Relaxed crystal structures

CaPtCd2 (Pnma), relaxed in r2SCAN:
{"group": "Pnma", "cell": {"a": 7.958, "b": 8.172, "c": 5.508}, "sites": [["Ca", "4c", 0.0335, 0.25, 0.0979], ["Pt", "4c", 0.3772, 0.25, 0.8909], ["Cd", "8d", 0.1714, 0.0553, 0.5996]]}

LaPtCd (P-62m), relaxed in r2SCAN:
{"group": "P-62m", "cell": {"a": 7.712, "c": 4.155}, "sites": [["La", "3f", 0.5915, 0, 0], ["Cd", "3g", 0.2451, 0, 0.5], ["Pt", "1a", 0, 0, 0], ["Pt", "2d", "1/3", "2/3", 0.5]]}

Sc2PtCd (Fm-3m), relaxed in r2SCAN:
{"group": "Fm-3m", "cell": {"a": 6.765}, "sites": [["Sc", "8c", 0.25, 0.25, 0.25], ["Pt", "4a", 0, 0, 0], ["Cd", "4b", 0.5, 0.5, 0.5]]}

Pd2PtCd (P4/mmm), relaxed in r2SCAN:
{"group": "P4/mmm", "cell": {"a": 4.073, "c": 3.838}, "sites": [["Cd", "1a", 0, 0, 0], ["Pt", "1c", 0.5, 0.5, 0], ["Pd", "2e", 0, 0.5, 0.5]]}

PaPtCd (P-62m), relaxed in r2SCAN:
{"group": "P-62m", "cell": {"a": 7.5, "c": 3.976}, "sites": [["Pa", "3f", 0.592, 0, 0], ["Cd", "3g", 0.2532, 0, 0.5], ["Pt", "1a", 0, 0, 0], ["Pt", "2d", "1/3", "2/3", 0.5]]}

ThPtCd (P-62m), relaxed in r2SCAN:
{"group": "P-62m", "cell": {"a": 7.695, "c": 4.04}, "sites": [["Th", "3f", 0.5934, 0, 0], ["Cd", "3g", 0.2496, 0, 0.5], ["Pt", "1a", 0, 0, 0], ["Pt", "2d", "1/3", "2/3", 0.5]]}

Th3PtCd5 (P-62m), relaxed in r2SCAN:
{"group": "P-62m", "cell": {"a": 7.349, "c": 4.813}, "sites": [["Th", "3f", 0.6056, 0, 0], ["Cd", "3g", 0.2337, 0, 0.5], ["Pt", "1a", 0, 0, 0], ["Cd", "2d", "1/3", "2/3", 0.5]]}

Th3PtCd5 (P-62m), relaxed in PBEsol:
{"group": "P-62m", "cell": {"a": 7.262, "c": 4.737}, "sites": [["Th", "3f", 0.6022, 0, 0], ["Cd", "3g", 0.2344, 0, 0.5], ["Pt", "1a", 0, 0, 0], ["Cd", "2d", "1/3", "2/3", 0.5]]}

Th4Pt2Cd3 (Cmmm), relaxed in PBEsol:
{"group": "Cmmm", "cell": {"a": 9.96, "b": 11.845, "c": 3.926}, "sites": [["Th", "4g", 0.1955, 0, 0], ["Th", "4i", 0, 0.2892, 0], ["Pt", "4j", 0, 0.116, 0.5], ["Cd", "2c", 0.5, 0, 0.5], ["Cd", "4f", 0.25, 0.25, 0.5]]}

La3PtCd5 (P-62m), relaxed in PBEsol:
{"group": "P-62m", "cell": {"a": 7.376, "c": 4.772}, "sites": [["La", "3f", 0.5997, 0, 0], ["Cd", "3g", 0.2307, 0, 0.5], ["Pt", "1a", 0, 0, 0], ["Cd", "2d", "1/3", "2/3", 0.5]]}

Th3PtCd5 (P-6), relaxed in r2SCAN:
{"group": "P-6", "cell": {"a": 7.673, "c": 4.388}, "sites": [["Th", "3j", 0.5825, 0.0224, 0], ["Cd", "3k", 0.2452, -0.0007, 0.5], ["Cd", "1a", 0, 0, 0], ["Cd", "1d", "1/3", "2/3", 0.5], ["Pt", "1f", "2/3", "1/3", 0.5]]}

Y3PtCd5 (P-6), relaxed in PBEsol:
{"group": "P-6", "cell": {"a": 8.022, "c": 3.644}, "sites": [["Y", "3j", 0.6152, 0.0332, 0], ["Cd", "3k", 0.2725, -0.009, 0.5], ["Cd", "1a", 0, 0, 0], ["Cd", "1d", "1/3", "2/3", 0.5], ["Pt", "1f", "2/3", "1/3", 0.5]]}

Pa3Pt2Cd4 (P-62m), relaxed in r2SCAN:
{"group": "P-62m", "cell": {"a": 7.739, "c": 3.945}, "sites": [["Pa", "3f", 0.576, 0, 0], ["Cd", "3g", 0.2568, 0, 0.5], ["Cd", "1a", 0, 0, 0], ["Pt", "2d", "1/3", "2/3", 0.5]]}

Sc3PtCd5 (P-6), relaxed in PBEsol:
{"group": "P-6", "cell": {"a": 7.942, "c": 3.318}, "sites": [["Sc", "3j", 0.629, 0.0419, 0], ["Cd", "3k", 0.2841, -0.0114, 0.5], ["Cd", "1a", 0, 0, 0], ["Cd", "1d", "1/3", "2/3", 0.5], ["Pt", "1f", "2/3", "1/3", 0.5]]}

ThPtCd (Pnma), relaxed in r2SCAN:
{"group": "Pnma", "cell": {"a": 7.55, "b": 4.128, "c": 8.904}, "sites": [["Th", "4c", 0.0547, 0.25, 0.6819], ["Pt", "4c", 0.2209, 0.25, 0.3692], ["Cd", "4c", 0.1244, 0.25, 0.0557]]}
